Relaxed surfaces of Ta (Im-3m)

Miller indices refer to the conventional cell with roughly a = 3.3 Å. A slab's termination, or an adsorbate's site, needn't be the most stable one. Unless it was free, the lattice is the bulk crystal's, which may come from another functional.

A (110) slab with H added as an adsorbate (HTa24), relaxed in RPBE with the first 12 atoms held:
25
Lattice="3.8553 5.4522 0 -6.7467 2.7261 0 0 0 21.9826" pbc="T T F"
Ta 0 0 6.316
Ta -3.855 2.726 6.316
Ta -0.964 2.726 6.316
Ta 1.928 2.726 6.316
Ta -1.928 5.452 6.316
Ta 0.964 5.452 6.316
Ta -1.928 1.363 8.561
Ta 0.964 1.363 8.561
Ta -2.891 4.089 8.561
Ta 0 4.089 8.561
Ta 2.891 4.089 8.561
Ta -0.964 6.815 8.561
Ta -3.854 2.728 10.928
Ta -0.958 2.72 10.905
Ta -4.811 5.445 10.905
Ta -1.926 5.446 10.923
Ta 0.969 5.449 10.918
Ta -2.88 8.17 10.924
Ta -1.91 1.381 13.146
Ta -0.006 4.062 13.147
Ta -5.765 4.069 13.195
Ta -2.896 4.115 13.175
Ta -3.839 6.811 13.191
Ta -0.936 6.773 13.152
H -0.545 0.383 14.248

A (110) slab with H added as an adsorbate (HTa24), relaxed in RPBE with the first 12 atoms held:
25
Lattice="3.8553 5.4522 0 -6.7467 2.7261 0 0 0 21.9826" pbc="T T F"
Ta 0 0 6.316
Ta -3.855 2.726 6.316
Ta -0.964 2.726 6.316
Ta 1.928 2.726 6.316
Ta -1.928 5.452 6.316
Ta 0.964 5.452 6.316
Ta -1.928 1.363 8.561
Ta 0.964 1.363 8.561
Ta -2.891 4.089 8.561
Ta 0 4.089 8.561
Ta 2.891 4.089 8.561
Ta -0.964 6.815 8.561
Ta 0 0 10.923
Ta -3.863 2.726 10.925
Ta -0.964 2.723 10.925
Ta 1.928 2.726 10.883
Ta -1.927 5.455 10.925
Ta 0.971 5.452 10.925
Ta -1.921 1.364 13.164
Ta 0.972 1.374 13.183
Ta -2.905 4.102 13.159
Ta 0.013 4.076 13.159
Ta 2.883 4.078 13.183
Ta -0.97 6.814 13.164
H 0 0 14.31

A (110) slab with N added as an adsorbate (NTa24), relaxed in RPBE with the first 12 atoms held:
25
Lattice="3.8553 5.4522 0 -6.7467 2.7261 0 0 0 21.9826" pbc="T T F"
Ta 0 0 6.316
Ta -3.855 2.726 6.316
Ta -0.964 2.726 6.316
Ta 1.928 2.726 6.316
Ta -1.928 5.452 6.316
Ta 0.964 5.452 6.316
Ta -1.928 1.363 8.561
Ta 0.964 1.363 8.561
Ta -2.891 4.089 8.561
Ta 0 4.089 8.561
Ta 2.891 4.089 8.561
Ta -0.964 6.815 8.561
Ta 1.928 2.726 10.819
Ta -3.849 2.72 10.91
Ta -0.965 2.735 10.94
Ta -1.926 5.443 10.94
Ta 0.958 5.458 10.91
Ta 0 0 10.974
Ta -1.875 1.235 13.175
Ta -2.854 3.922 13.224
Ta -0.037 4.257 13.224
Ta -1.017 6.943 13.175
Ta 1.092 1.641 13.254
Ta -3.984 6.538 13.254
N 0 0 13.491

A (110) slab with N added as an adsorbate (NTa24), relaxed in RPBE with the first 12 atoms held:
25
Lattice="3.8553 5.4522 0 -6.7467 2.7261 0 0 0 21.9826" pbc="T T F"
Ta 0 0 6.316
Ta -3.855 2.726 6.316
Ta -0.964 2.726 6.316
Ta 1.928 2.726 6.316
Ta -1.928 5.452 6.316
Ta 0.964 5.452 6.316
Ta -1.928 1.363 8.561
Ta 0.964 1.363 8.561
Ta -2.891 4.089 8.561
Ta 0 4.089 8.561
Ta 2.891 4.089 8.561
Ta -0.964 6.815 8.561
Ta 0 0.006 10.87
Ta -0.978 2.725 10.929
Ta 1.91 2.732 10.894
Ta -1.947 5.457 10.92
Ta 0.958 5.467 10.944
Ta -3.861 2.741 10.96
Ta -0.07 4.119 13.126
Ta 0.913 1.38 13.243
Ta 2.852 4.142 13.228
Ta -2.906 4.17 13.229
Ta -1.022 6.802 13.167
Ta -2.065 1.473 13.292
N -0.585 0.413 14.202
